Relaxed structures: amorphous SiO2/HfO2 with an oxide layer of 50% Pb and 50% Zr

Each slab has the added oxide between SiO2 below and HfO2 above. Learned potentials melted, quenched and relaxed it. DFT then relaxed only its middle, for up to 12 steps.

A slab (Hf24O108Pb4Si24Zr4), relaxed in r2SCAN:
164
Lattice="10.5 0 0 0 10.5 0 0 0 29" pbc="T T F"
O 4.016 4.548 5.165
O 9.2 5.596 5.237
O 5.059 8.904 5.246
O 1.372 5.433 5.284
O 3.246 7.139 5.344
O 6.581 5.103 5.371
O 7.426 7.683 5.41
O 5.934 2.507 5.529
O 7.062 10.428 5.483
O 8.515 2.015 5.632
O 2.529 9.743 5.623
O 0.161 3.307 5.805
Si 5.436 4.038 5.836
Si 2.9 5.617 5.752
Si 7.759 6.128 5.819
O 0.315 0.647 5.935
Si 3.629 8.592 5.916
Si 6.535 8.962 5.912
Si 0.003 4.905 5.958
Si 7.073 1.446 6.062
Si 9.963 1.967 6.335
Si 1.467 10.311 6.708
O 2.956 5.472 7.378
O 7.894 6.068 7.43
O 0.84 8.974 7.426
O 5.168 4.098 7.452
O 10.377 5.223 7.557
O 3.792 8.636 7.552
O 6.391 8.9 7.551
O 7.075 1.338 7.681
O 2.117 0.875 7.782
O 5.305 6.587 7.911
O 9.82 1.981 7.955
Si 4.356 5.309 8.176
O 4.625 1.343 8.26
Si 5.158 8.145 8.293
Si 9.157 5.873 8.41
O 9.543 7.428 8.791
Si 10.38 8.827 8.791
Si 3.253 0.922 9.001
Si 6.073 1.358 8.954
O 9.438 10.179 9.046
Si 9.633 1.29 9.389
O 8.845 4.938 9.655
O 4.45 5.04 9.747
O 5.871 2.717 9.834
O 6.353 0.152 9.939
O 4.996 8.134 9.886
O 3.325 10.068 9.907
O 8.482 2.269 10.132
O 0.811 8.715 10.078
O 3.148 1.996 10.234
O 0.361 1.349 10.453
Si 5.358 4.011 10.616
Si 8.333 3.826 10.716
Si 3.994 8.947 10.856
O 6.842 4.439 11.167
O 2.787 8.076 11.537
Si 1.204 8.569 11.635
Si 3.459 2.277 11.822
O 4.202 3.757 11.759
Pb 6.951 0.3 12.038
Si 0.769 1.117 12.024
O 9.244 3.995 12.02
O 4.923 9.398 12.126
O 1.27 10.095 12.236
O 1.956 2.178 12.449
O 0.298 7.572 12.482
Pb 8.739 6.584 12.663
O 4.5 1.559 12.845
O 5.165 6.836 12.838
O 10.021 1.392 12.999
Pb 3.351 5.803 13.345
Si 5.487 8.325 13.308
O 7.057 8.695 13.425
O 7.292 2.291 13.818
Zr 9.113 2.973 13.837
O 4.942 4.399 14.308
O 8.876 5.036 14.435
Zr 5.301 2.381 14.645
O 4.595 8.695 14.649
O 5.641 0.461 15.441
Pb 8.104 10.309 15.649
O 9.623 2.876 15.843
Si 5.124 9.499 15.955
O 3.853 2.864 16.066
O 3.439 6.373 16.095
O 6.619 3.265 16.208
Hf 8.162 4.642 16.23
Zr 4.811 4.985 16.22
O 6.642 5.973 16.286
O 6.538 8.845 16.448
O 4.177 9.351 17.276
O 8.213 1.023 17.612
O 8.801 6.162 17.603
O 1.507 1.148 17.663
O 1.421 3.635 17.764
O 1.355 6.32 17.8
O 1.406 8.839 17.846
O 8.707 8.789 17.773
Hf 10.312 2.355 17.879
Hf 7.013 7.416 17.858
Hf 3.08 7.484 17.888
O 4.983 1.311 17.961
Hf 3.17 2.375 18.02
O 8.488 3.593 17.993
O 4.935 4.002 18.051
O 5.051 6.844 18.103
Hf 6.667 2.361 18.236
Zr 10.337 7.551 18.318
O 10.146 0.843 19.316
Hf 1.496 4.909 19.347
Hf 4.878 10.23 19.311
Hf 8.403 10.209 19.302
Hf 1.469 10.264 19.285
Hf 8.607 4.944 19.478
Hf 5.046 5.303 19.522
O 3.168 6.122 19.503
O 6.966 6.136 19.512
O 6.647 8.824 19.503
O 3.169 0.86 19.552
O 6.73 0.851 19.676
O 3.292 8.815 19.727
O 3.115 3.543 19.788
O 10.272 3.523 19.754
O 10.25 6.122 19.78
O 6.742 3.612 19.857
O 10.223 8.864 19.873
O 1.473 4.698 21.467
O 4.975 4.699 21.466
O 8.473 4.698 21.465
O 4.975 9.949 21.476
O 8.471 9.949 21.481
O 1.472 9.95 21.478
O 1.473 2.169 21.666
O 4.971 2.17 21.666
O 8.471 2.171 21.667
O 1.473 7.424 21.671
O 4.972 7.423 21.67
O 8.473 7.423 21.671
Hf 3.222 3.283 21.95
Hf 6.721 3.285 21.948
Hf 10.223 3.284 21.948
Hf 3.223 8.536 21.961
Hf 6.722 8.537 21.962
Hf 10.223 8.537 21.963
Hf 1.472 0.7 23.061
Hf 4.972 0.698 23.06
Hf 8.471 0.702 23.062
Hf 1.472 5.945 23.053
Hf 4.972 5.946 23.053
Hf 8.472 5.944 23.053
O 3.223 4.649 23.423
O 10.222 4.649 23.423
O 6.725 4.65 23.423
O 3.226 9.902 23.435
O 6.72 9.903 23.437
O 10.223 9.904 23.438
O 3.22 1.844 23.481
O 6.72 1.846 23.479
O 10.222 1.846 23.477
O 3.221 7.09 23.483
O 6.72 7.09 23.481
O 10.222 7.09 23.482

A slab (Hf24O108Pb4Si24Zr4), relaxed in r2SCAN:
164
Lattice="10.5 0 0 0 10.5 0 0 0 30" pbc="T T F"
O 6.726 3.791 5.449
O 4.233 2.712 5.519
O 1.91 1.123 5.909
O 9.252 4.657 5.946
Si 5.255 3.833 6.135
O 4.84 5.424 6.113
O 0.233 6.815 6.263
O 0.331 9.541 6.285
Si 3.357 1.663 6.436
Si 7.985 3.82 6.477
O 4.16 0.255 6.663
O 8.543 8.26 6.738
O 8.288 2.269 6.796
Si 10.364 5.351 6.901
Si 10.164 8.204 6.898
Si 1.011 0.326 7.01
O 1.026 4.237 7.044
O 6.202 9.382 7.137
O 4.175 7.852 7.269
Si 4.406 6.244 7.479
Si 4.647 9.438 7.516
O 10.489 1.35 7.716
O 2.946 2.609 7.717
O 5.408 3.419 7.731
Si 7.622 9.087 7.791
O 7.623 4.59 7.868
O 3.037 5.492 7.87
Si 8.918 1.454 8.034
Si 2.288 4.052 8.045
O 8.337 10.475 8.128
O 1.908 10.267 8.235
O 9.9 5.67 8.433
O 10.433 8.205 8.512
Si 6.268 4.406 8.721
O 5.475 5.844 8.688
O 4.267 9.809 9.058
O 7.386 8.302 9.176
O 8.599 2.178 9.432
Si 10.288 6.881 9.439
O 1.919 3.88 9.6
Si 2.817 10.413 9.562
O 2.902 1.429 10.099
O 6.785 3.981 10.165
O 1.03 6.71 10.488
O 9.054 6.907 10.48
Si 7.542 2.557 10.61
Si 2.036 2.689 10.72
Si 7.783 7.873 10.724
O 2.203 9.511 10.738
Pb 4.421 6.91 10.883
O 6.224 1.774 11.048
O 0.543 2.248 11.101
O 6.665 6.977 11.464
O 8.196 9.088 11.711
O 8.544 2.809 11.846
O 4.961 5.005 11.794
O 2.9 3.207 11.945
Si 0.95 7.067 12.107
Zr 4.865 2.924 12.164
Si 9.941 2.058 12.27
Si 2.623 9.297 12.309
O 4.249 9.468 12.33
O 9.716 0.487 12.429
O 10.495 8.33 12.396
O 2.445 7.645 12.488
Si 9.38 9.455 12.785
O 0.66 5.801 13.041
Zr 6.474 5.496 13.167
O 4.591 1.355 13.376
O 1.872 10.162 13.389
O 10.361 2.855 13.604
Si 4.926 10.308 13.584
O 5.833 3.685 13.751
O 6.418 9.779 13.843
O 8.348 5.258 13.923
O 5.491 6.788 14.203
Zr 10.131 4.661 14.3
O 9.225 9.389 14.391
O 4.262 9.799 14.997
Zr 5.93 8.4 15.292
O 2.701 2.811 15.644
Pb 1.992 9.864 15.614
Pb 4.938 2.438 15.755
Pb 3.455 5.881 16.031
Si 9.077 8.905 15.95
O 7.688 8.085 16.089
O 0.324 4.062 16.16
O 10.33 7.942 16.352
O 0.628 1.331 16.476
Si 1.35 2.797 16.488
O 5.003 4.445 16.597
O 4.636 7.742 16.662
O 9.068 10.08 17.082
O 1.407 3.051 18.129
O 9.086 5.98 18.241
Hf 10.207 0.768 18.275
O 9.268 2.617 18.323
O 1.128 6.048 18.302
O 3.754 6.018 18.348
O 3.69 9.732 18.349
O 3.896 2.463 18.374
O 6.368 2.508 18.398
Hf 10.385 7.633 18.398
O 0.869 9.511 18.386
O 6.216 9.592 18.371
O 6.255 6.119 18.474
Hf 10.259 4.377 18.638
Hf 5.065 4.316 18.662
Hf 4.943 7.829 18.654
Hf 4.96 0.804 18.86
O 8.772 8.012 19.618
O 8.743 0.628 19.733
Hf 7.756 2.559 19.82
Hf 7.686 6.089 19.817
Hf 2.312 9.607 19.845
Hf 2.466 2.597 19.881
Hf 2.408 6.061 19.894
Hf 7.518 9.547 19.9
O 1.001 0.957 20.087
O 3.577 4.31 20.137
O 8.813 4.335 20.1
O 3.494 7.853 20.077
O 3.539 0.831 20.303
O 1.004 4.32 20.311
O 6.341 4.304 20.31
O 0.984 7.764 20.281
O 6.283 0.819 20.388
O 6.279 7.84 20.357
O 2.168 2.584 21.987
O 7.418 2.586 21.986
O 2.166 6.074 21.988
O 7.417 6.077 21.988
O 2.164 9.575 21.984
O 7.414 9.58 21.983
O 4.89 2.577 22.187
O 10.139 2.578 22.181
O 4.888 6.074 22.187
O 10.138 6.077 22.184
O 4.886 9.572 22.181
O 10.137 9.578 22.175
Hf 0.752 0.828 22.466
Hf 5.999 0.824 22.468
Hf 0.754 4.327 22.471
Hf 6.005 4.326 22.474
Hf 0.751 7.827 22.467
Hf 6 7.824 22.47
Hf 3.416 2.574 23.574
Hf 8.666 2.576 23.57
Hf 3.414 6.072 23.576
Hf 8.666 6.077 23.573
Hf 3.413 9.57 23.571
Hf 8.665 9.576 23.567
O 2.118 0.828 23.94
O 7.369 0.83 23.94
O 2.121 4.327 23.949
O 7.372 4.33 23.95
O 2.117 7.824 23.943
O 7.37 7.831 23.941
O 4.558 0.819 23.994
O 9.81 0.824 23.991
O 4.564 4.322 24
O 9.813 4.325 23.994
O 4.559 7.824 23.998
O 9.81 7.83 23.992

A slab (Hf24O108Pb4Si24Zr4), relaxed in r2SCAN:
164
Lattice="10.5 0 0 0 10.5 0 0 0 30" pbc="T T F"
O 2.177 1.953 5.235
O 4.917 3.121 5.497
O 10.025 1.533 5.653
O 7.594 2.522 5.749
O 1.139 9.95 5.755
O 7.888 10.375 5.882
Si 1.027 1.058 6.013
Si 3.613 2.255 6.008
O 4.228 0.771 6.182
Si 8.544 1.323 6.298
Si 6.32 3.353 6.334
O 6.665 4.953 6.341
O 7.317 7.693 6.279
O 0.892 7.412 6.494
O 9.104 5.886 6.615
O 3.289 8.769 6.633
O 0.946 4.78 6.836
Si 1.653 8.799 6.802
Si 7.544 6.204 6.922
Si 7.343 9.203 6.882
Si 0.102 6.146 7.143
Si 4.272 9.977 7.152
O 3.107 3.1 7.308
O 5.803 9.532 7.274
O 1.308 1.248 7.619
O 6.145 2.661 7.812
Si 2.081 4.221 7.843
O 8.712 1.345 7.942
O 3.034 5.487 8.199
O 8.376 9.32 8.162
O 1.35 9.315 8.344
O 3.615 0.023 8.537
O 7.179 6.339 8.5
Si 2.012 0.276 8.73
O 10.498 6.438 8.723
Si 8.544 0.18 9.066
O 1.411 3.605 9.205
O 5.117 4.586 9.277
Si 5.968 3.238 9.382
Si 4.059 5.808 9.48
O 5.115 7.154 9.578
Si 6.697 6.859 9.912
O 9.858 10.361 9.936
O 1.817 1.03 10.102
Si 9.608 6.845 10.07
O 7.376 0.46 10.168
O 7.383 3.575 10.166
O 8.138 7.651 10.168
O 5.133 2.252 10.387
Si 1.525 2.597 10.447
O 9.266 5.412 10.752
O 3.296 5.862 10.87
O 0.025 7.931 10.934
O 6.685 5.85 11.211
O 0.146 2.567 11.293
Si 7.891 4.687 11.28
Si 10.006 9.424 11.271
O 2.751 2.929 11.435
Si 4.206 2.264 11.727
Si 7.687 0.236 11.753
O 8.545 9.387 11.994
O 4.018 0.71 12.24
O 0.336 10.471 12.22
O 4.674 8.615 12.347
O 8.6 1.424 12.399
Si 10.227 1.526 12.463
O 6.424 0.156 12.707
Pb 4.308 6.471 12.732
O 8.103 4.249 12.798
O 4.728 3.128 12.971
Si 4.93 10.038 12.971
O 0.312 1.934 13.887
Pb 2.136 0.401 14.11
O 4.789 10.11 14.607
O 5.984 4.89 14.668
Zr 7.943 4.827 14.769
O 9.162 6.498 14.763
Zr 4.518 3.563 14.923
Pb 7.674 0.681 15.054
Pb 0.981 3.9 15.072
O 2.681 2.333 15.346
O 9.537 9.795 15.305
O 3.294 5.026 15.722
O 5.707 2.238 15.785
O 8.637 3.154 15.817
O 4.216 7.646 15.993
O 7.023 8.865 16.126
O 1.585 0.024 16.237
Zr 8.734 7.691 16.28
Hf 5.11 9.257 16.442
O 7.528 5.932 16.511
Si 0.092 9.951 16.521
O 0.682 3.109 17.231
O 0.006 8.476 17.158
Hf 3.681 6.254 17.293
O 4.156 0.417 17.442
Hf 2.285 1.744 17.428
O 10.13 0.675 17.577
O 7.317 0.881 17.702
Hf 5.49 2.1 17.747
Hf 8.829 2.444 17.715
O 3.784 3.069 17.724
O 6.941 3.418 18.164
O 5.454 6.182 18.332
Hf 7.416 5.366 18.382
O 1.947 5.702 18.373
O 8.707 7.013 18.385
O 3.209 7.944 18.426
O 9.257 4.26 18.596
O 5.573 9.202 18.732
O 2.022 0.103 18.884
Zr 0.728 4.24 19.05
O 8.933 9.57 19.312
O 1.755 2.498 19.491
Hf 3.847 10.193 19.544
Hf 0.124 0.094 19.584
Hf 7.145 10.372 19.578
O 5.426 1.244 19.734
O 9.096 1.686 19.708
Hf 2.072 7.233 19.969
Hf 5.363 7.396 20.067
Hf 9.035 7.712 20.183
O 0.497 8.617 20.232
O 0.285 5.948 20.321
O 7.206 5.958 20.34
O 3.738 5.985 20.399
O 7.115 8.524 20.556
O 3.768 8.6 20.716
O 0.219 3.464 21.166
O 3.785 3.331 21.281
O 7.224 3.324 21.257
O 3.561 0.785 21.388
O 7.295 0.779 21.454
O 0.311 0.872 21.461
Hf 2.03 2.406 21.649
Hf 5.491 2.362 21.688
Hf 8.969 2.392 21.675
O 1.978 6.806 22.082
O 5.48 6.806 22.076
O 8.992 6.802 22.081
Hf 0.25 5.269 22.28
Hf 3.75 5.272 22.279
Hf 7.255 5.27 22.278
O 5.488 9.378 22.747
O 1.999 4.283 22.777
O 5.5 4.286 22.776
O 8.998 4.279 22.786
O 1.983 9.377 22.758
O 8.983 9.373 22.761
Hf 0.229 10.475 23.306
Hf 3.73 10.478 23.295
Hf 7.231 10.477 23.307
O 1.988 1.313 23.461
O 5.487 1.313 23.463
O 8.99 1.309 23.479
Hf 1.986 7.709 23.887
Hf 5.486 7.714 23.882
Hf 8.989 7.705 23.889
O 0.24 6.454 24.025
O 3.739 6.458 24.019
O 7.24 6.46 24.016
O 0.235 8.895 24.607
O 3.741 8.9 24.599
O 7.229 8.898 24.607

A slab (Hf24O108Pb4Si24Zr4), relaxed in r2SCAN:
164
Lattice="10.5 0 0 0 10.5 0 0 0 29" pbc="T T F"
O 7.251 0.693 5.117
O 0.292 7.362 5.148
O 4.544 0.043 5.201
O 9.718 9.804 5.233
O 3.735 7.748 5.343
O 1.915 9.595 5.273
O 5.562 2.706 5.591
O 0.119 4.393 5.566
Si 0.486 8.895 5.718
Si 3.477 9.357 5.723
Si 8.717 0.44 5.849
Si 5.759 1.071 5.755
O 9.642 1.796 5.848
O 4.323 5.068 5.848
Si 0.344 5.976 6.045
Si 3.5 6.407 6.305
Si 5.507 4.121 6.463
O 1.92 6.02 6.522
Si 10.071 3.192 6.56
O 6.832 5.11 6.595
O 9.479 6.137 6.974
O 8.721 3.647 7.325
O 8.28 10.356 7.321
O 5.866 0.78 7.351
O 0.529 8.757 7.352
O 3.595 9.379 7.352
Si 8.234 5.179 7.462
O 4.152 6.838 7.732
O 6.113 8.684 7.737
O 0.654 3.058 7.776
O 5.189 3.599 7.971
Si 6.819 10.139 8.004
Si 4.563 8.34 8.156
O 0.574 0.648 8.348
O 3.023 1.976 8.344
Si 1.419 1.988 8.672
Si 0.458 9.596 8.724
O 7.748 5.646 8.929
Si 4.212 2.888 9.042
O 9.576 9.325 9.521
O 7.074 10.21 9.587
O 4.499 8.569 9.742
O 1.6 9.159 9.809
O 3.437 4.038 9.915
O 5.068 2.02 10.082
O 1.293 2.522 10.203
O 9.009 1.296 10.281
Si 8.524 10.247 10.329
O 1.195 5.218 10.528
Si 8.049 5.364 10.485
O 8.363 3.795 10.617
Si 2.063 3.862 10.746
O 9.318 6.274 10.872
Si 8.415 2.365 11.34
Si 4.643 8.942 11.304
Si 1.628 8.87 11.407
O 6.863 5.736 11.516
Si 5.399 1.531 11.6
Si 0.247 6.052 11.559
O 5.139 10.427 11.609
O 0.881 7.508 11.824
O 8.363 9.773 11.845
O 6.973 1.867 11.861
O 3.151 8.735 11.917
O 5.589 7.899 12.076
O 0.925 10.075 12.242
O 2.198 3.638 12.333
O 9.418 2.453 12.599
Si 6.51 6.744 12.749
O 4.554 2.228 12.757
O 0.122 5.257 12.961
Hf 0.498 3.234 13.373
O 7.819 7.416 13.439
Pb 3.418 5.706 13.463
Zr 8.147 9.383 13.766
Si 0.957 10.45 13.822
O 5.672 5.994 13.925
O 1.497 1.478 14.003
O 6.418 9.887 14.425
O 9.944 10.37 14.476
Pb 3.782 1.858 14.719
O 1.782 9.392 14.693
O 10.457 3.72 15.163
O 3.31 4.059 15.188
Pb 9.793 6.165 15.412
O 2.797 6.616 15.446
O 8.346 8.922 15.899
Pb 6.352 5.138 16.108
O 4.256 9.259 16.107
Hf 2.526 8.447 16.311
Hf 6.213 9.071 16.254
Hf 9.958 9.915 16.632
O 0.276 8.004 16.755
O 9.18 1.54 16.894
Hf 2.782 5.067 16.871
O 0.728 5.386 17.038
Zr 10.269 3.298 17.114
O 6.05 7.162 17.087
O 8.73 4.686 17.291
O 1.53 10.066 17.475
O 6.515 10.438 17.607
O 4.698 4.871 17.793
O 1.734 3.313 17.891
O 2.581 6.974 17.938
O 9.074 10.041 18.412
Hf 7.678 1.517 18.462
Hf 0.638 6.888 18.538
O 5.555 1.819 18.776
O 9.053 6.949 18.859
O 4.193 8.761 18.948
O 9.831 3.105 19.138
Hf 5.269 7.039 19.052
O 7.278 3.382 19.168
Hf 8.667 4.88 19.352
Hf 1.881 10.034 19.466
Hf 5.391 10.309 19.466
Zr 5.175 3.806 19.583
O 6.689 8.469 19.619
O 0.508 8.526 19.731
Zr 8.666 8.718 19.773
O 3.387 3.132 19.907
Hf 1.43 3.178 19.894
O 0.326 5.354 19.921
O 0.75 1.069 19.956
O 6.892 5.781 19.971
O 3.576 0.473 20.091
O 7.337 0.469 20.113
O 4.043 5.856 20.083
O 1.937 4.529 21.673
O 5.436 4.527 21.671
O 8.933 4.529 21.674
O 1.938 9.78 21.67
O 5.435 9.776 21.672
O 8.933 9.779 21.669
O 1.937 1.806 21.866
O 5.435 1.803 21.866
O 8.935 1.805 21.865
O 1.935 7.054 21.864
O 5.435 7.051 21.866
O 8.934 7.054 21.865
Hf 0.185 0.691 22.153
Hf 3.685 0.689 22.157
Hf 7.185 0.689 22.156
Hf 0.184 5.94 22.157
Hf 3.684 5.938 22.154
Hf 7.184 5.938 22.157
Hf 1.937 3.274 23.257
Hf 5.436 3.273 23.255
Hf 8.935 3.274 23.257
Hf 1.936 8.524 23.253
Hf 5.435 8.522 23.255
Hf 8.935 8.524 23.253
O 0.185 4.568 23.63
O 3.686 4.565 23.628
O 7.183 4.565 23.629
O 0.184 9.817 23.623
O 3.684 9.815 23.629
O 7.186 9.815 23.628
O 0.185 2.126 23.681
O 3.685 2.124 23.684
O 7.186 2.124 23.683
O 0.185 7.377 23.681
O 3.684 7.374 23.68
O 7.185 7.374 23.682

A slab (Hf24O108Pb4Si24Zr4), relaxed in r2SCAN:
164
Lattice="10.5 0 0 0 10.5 0 0 0 29" pbc="T T F"
O 6.674 5.241 5.065
O 9.338 4.465 5.205
O 5.724 2.921 5.309
O 8.583 6.984 5.294
O 5.652 0.36 5.438
O 3.814 4.537 5.52
O 0.122 8.522 5.536
O 7.84 9.416 5.533
O 0.932 2.723 5.581
Si 8.158 5.497 5.694
O 5.369 8.294 5.685
O 1.144 0.239 5.779
Si 5.435 4.437 5.763
O 3.397 1.702 5.872
O 3.029 6.829 5.901
Si 9.041 8.372 5.95
Si 5.002 1.686 6.055
Si 6.322 9.556 6.099
Si 0.051 3.935 6.159
Si 1.845 1.586 6.282
O 1.177 5.092 6.381
O 2.973 9.179 6.426
Si 1.333 9.261 6.383
Si 2.759 5.348 6.482
Si 4.019 7.942 6.517
O 5.596 4.886 7.326
O 8.157 5.403 7.322
O 5.412 1.902 7.6
O 9.838 3.473 7.554
O 8.956 8.503 7.572
O 6.14 9.698 7.716
O 1.737 1.59 7.901
O 0.969 8.95 7.94
O 4.577 7.365 7.953
O 3.217 5.222 8.065
Si 8.679 4.283 8.372
Si 4.744 5.787 8.379
O 9.903 0.354 8.634
Si 9.995 9.21 8.585
O 7.448 3.324 8.83
Si 6.16 2.292 9.004
Si 0.691 1.28 9.139
Si 5.827 9.866 9.314
O 9.601 4.903 9.535
O 6.549 0.816 9.594
O 4.215 9.857 9.756
O 5.217 5.786 9.876
O 10.418 2.438 10.017
O 1.71 0.516 10.124
O 5.19 2.926 10.129
O 10.003 8.673 10.087
O 6.676 8.782 10.147
Pb 2.103 6.241 10.213
Si 10.398 3.96 10.637
Si 2.882 10.072 10.733
O 1.413 4.277 11.007
O 2.006 8.691 11.038
O 8.151 6.82 11.245
Si 5.046 5.902 11.54
Si 0.4 8.495 11.461
Si 7.093 8.043 11.568
Pb 8.482 0.78 11.67
Si 5.497 3.009 11.775
O 0.214 6.871 11.785
O 9.51 4.452 11.928
O 3.486 5.923 11.852
O 5.748 7.266 12.046
O 3.361 0.189 12.121
O 5.794 4.584 12.098
O 6.705 2.076 12.201
Si 9.256 6.079 12.185
O 4.113 2.656 12.573
O 7.683 9.15 12.573
O 10.434 9.424 12.626
Si 3.265 1.392 13.229
O 1.782 2.001 13.483
Pb 1.876 4.221 13.52
O 8.92 6.287 13.703
O 9.084 0.984 13.848
Zr 9.191 9.388 14.393
O 4.03 0.873 14.549
Pb 6.799 1.334 14.88
O 10.427 4.059 14.97
O 10.231 7.837 15.211
Zr 10.152 1.958 15.403
O 7.565 9.603 15.521
Zr 9.571 5.836 15.607
O 2.366 9.236 15.905
O 10.258 10.285 15.894
O 8.404 2.196 16.323
O 7.79 5.737 16.254
Hf 3.926 10.321 16.267
O 1.34 1.905 16.417
O 5.134 8.824 16.521
Hf 0.757 8.68 16.779
O 5.859 0.845 17.099
O 0.181 6.66 17.318
Hf 6.821 9.364 17.427
O 3.229 0.685 17.971
O 5.947 3.933 17.954
O 3.147 4.074 18.042
O 0.638 4.011 18.128
O 2.696 7.479 18.103
O 7.878 7.663 18.12
O 8.099 0.342 18.232
Hf 7.196 2.252 18.191
Hf 1.926 2.376 18.225
O 8.437 3.984 18.184
Hf 7.165 5.61 18.16
Zr 1.747 5.717 18.488
O 0.035 9.178 18.687
O 5.483 9.277 19.135
O 5.443 6.074 19.173
O 0.35 1.884 19.397
Hf 4.541 4.018 19.471
Hf 9.423 7.519 19.52
Hf 4.127 7.667 19.509
Hf 9.527 0.33 19.59
Hf 4.4 0.477 19.624
O 5.646 2.103 19.608
Hf 9.771 3.923 19.606
O 0.288 5.88 19.861
O 8.385 2.223 20.011
O 3.124 2.306 20.027
O 8.267 5.767 19.969
O 3.105 5.737 20.077
O 3.127 9.34 20.143
O 8.475 9.178 20.207
O 4.273 0.495 21.704
O 9.525 0.503 21.709
O 4.267 3.998 21.699
O 9.518 4.012 21.706
O 4.275 7.493 21.707
O 9.526 7.517 21.716
O 1.744 0.501 21.901
O 6.994 0.502 21.905
O 1.738 4.001 21.892
O 6.99 4.008 21.899
O 1.744 7.504 21.904
O 6.996 7.506 21.911
Hf 2.854 2.252 22.181
Hf 8.104 2.257 22.186
Hf 2.858 5.75 22.182
Hf 8.108 5.756 22.195
Hf 2.859 9.252 22.188
Hf 8.112 9.256 22.2
Hf 0.271 0.505 23.294
Hf 5.52 0.5 23.292
Hf 0.27 4.005 23.289
Hf 5.516 4 23.287
Hf 0.276 7.506 23.299
Hf 5.521 7.499 23.296
O 1.414 2.256 23.711
O 4.219 2.251 23.658
O 6.661 2.253 23.711
O 9.47 2.264 23.66
O 4.223 5.744 23.661
O 6.666 5.749 23.72
O 1.42 5.751 23.71
O 9.477 5.76 23.669
O 4.224 9.248 23.665
O 1.419 9.257 23.716
O 6.666 9.253 23.722
O 9.476 9.264 23.68

A slab (Hf24O108Pb4Si24Zr4), relaxed in r2SCAN:
164
Lattice="10.5 0 0 0 10.5 0 0 0 29" pbc="T T F"
O 9.456 5.36 5.088
O 6.75 5.894 5.11
O 4.896 7.964 5.084
O 4.37 0.25 5.385
O 0.571 7.324 5.385
O 1.628 4.806 5.471
O 4.18 5.397 5.542
O 2.514 9.02 5.486
Si 5.356 6.507 5.703
O 3.513 2.834 5.83
Si 0.357 5.767 5.824
Si 4.083 9.208 5.809
O 0.042 10.028 5.839
O 6.089 2.103 5.851
Si 8.049 5.33 5.915
Si 1.043 8.726 6.045
Si 3.06 4.377 6.143
Si 4.574 1.642 6.203
O 7.927 3.803 6.424
O 8.487 1.21 6.62
Si 7.349 2.369 6.832
Si 9.803 0.37 7.043
O 8.207 6.273 7.236
O 5.62 6.753 7.286
O 0.142 5.611 7.445
O 4.476 9.098 7.389
O 1.114 8.47 7.637
O 0.369 1.413 7.747
O 4.504 1.344 7.807
O 2.906 4.525 7.767
Si 4.758 7.742 8.223
O 9.441 9.755 8.171
Si 9.351 6.058 8.35
O 6.78 2.412 8.368
O 3.315 7.041 8.39
Si 0.017 8.71 8.795
Si 2.908 5.603 8.983
Si 5.454 1.785 9.064
O 9.602 7.427 9.118
Si 0.375 1.845 9.311
O 0.984 3.33 9.276
O 9.341 4.936 9.518
O 5.659 7.976 9.536
O 1.467 5.761 9.733
O 9.431 1.815 10.004
O 4.636 2.775 10.016
Si 0.363 4.606 9.994
O 5.974 0.678 10.142
O 3.99 5.198 10.114
O 1.444 0.992 10.219
O 0.596 9.048 10.255
Si 4.241 3.913 11.07
Si 5.439 7.867 11.144
Si 1.09 10.259 11.201
O 3.844 7.692 11.292
O 0.282 4.333 11.604
Si 5.871 0.374 11.732
O 2.811 3.547 11.811
O 5.858 9.274 11.851
O 6.267 6.763 11.961
O 2.364 9.744 12.043
Pb 9.052 2.186 12.091
O 5.312 4.181 12.235
O 10.401 0.225 12.256
Si 1.665 4.493 12.472
O 2.075 6.027 12.545
O 4.692 1.132 12.569
O 7.111 0.803 12.761
Hf 2.786 7.818 12.886
Pb 9.246 9.08 13.319
Pb 2.655 1.056 13.645
Zr 5.759 5.602 13.57
O 1.291 3.804 13.897
O 0.998 8.55 13.921
O 4.446 7.341 13.967
O 7.558 5.199 14.336
Zr 5.743 0.995 14.544
O 4.229 10.042 14.714
O 4.548 4.807 15.02
O 4.114 2.221 15.104
O 1.457 6.105 15.123
Si 1.194 4.563 15.348
O 9.329 9.915 15.467
O 6.657 9.784 15.621
Hf 4.889 8.4 15.655
O 6.704 2.098 15.783
Zr 0.935 7.901 15.762
Si 3.972 3.623 15.929
O 10.18 4.328 15.932
Hf 8.361 5.42 16.082
O 6.449 7.038 16.186
O 9.629 7.027 16.187
O 2.943 7.928 16.229
O 2.343 3.852 16.275
Si 8.065 9.896 16.456
Pb 9.922 2.358 17.321
O 4.773 3.53 17.372
O 8.01 3.741 17.419
O 8.002 0.669 17.569
O 8.189 8.761 17.677
O 0.816 8.915 17.693
O 4.905 0.805 17.772
Hf 6.328 2.165 17.792
O 4.784 8.621 17.763
O 1.163 6.322 18.015
O 4.612 6.128 18.082
O 8.16 6.185 18.073
Hf 2.997 7.36 18.232
Hf 6.356 7.308 18.272
Hf 9.872 7.424 18.368
O 10.019 3.683 19.137
O 2.785 3.64 19.318
Zr 4.647 10.147 19.315
O 6.364 3.524 19.411
Hf 4.542 4.567 19.37
Hf 8.122 4.633 19.413
Hf 1.211 4.787 19.469
O 2.863 8.822 19.51
Hf 1.141 10.068 19.485
Hf 8.142 10.084 19.461
O 6.474 8.849 19.604
O 2.787 0.751 19.844
O 9.952 0.806 19.758
O 6.518 0.903 19.82
O 9.819 8.79 19.785
O 6.45 6.025 19.89
O 2.897 6.098 19.928
O 9.875 6.072 19.923
O 1.148 4.913 21.525
O 4.655 4.914 21.527
O 8.149 4.91 21.529
O 1.148 10.163 21.525
O 4.658 10.163 21.526
O 8.149 10.161 21.529
O 1.148 2.187 21.718
O 4.651 2.188 21.72
O 8.148 2.186 21.726
O 1.15 7.438 21.717
O 4.652 7.438 21.721
O 8.151 7.437 21.723
Hf 2.9 1.074 22.009
Hf 6.399 1.071 22.014
Hf 9.898 1.071 22.012
Hf 2.901 6.324 22.009
Hf 6.401 6.321 22.013
Hf 9.899 6.322 22.011
Hf 1.149 3.658 23.107
Hf 4.65 3.657 23.11
Hf 8.149 3.657 23.112
Hf 1.152 8.908 23.108
Hf 4.654 8.908 23.11
Hf 8.152 8.907 23.112
O 2.898 2.51 23.533
O 6.397 2.507 23.54
O 9.9 2.509 23.537
O 2.899 4.95 23.479
O 6.399 4.948 23.486
O 9.898 4.95 23.483
O 2.901 7.76 23.535
O 6.402 7.756 23.539
O 9.903 7.759 23.535
O 2.901 10.2 23.478
O 6.4 10.198 23.488
O 9.9 10.2 23.485
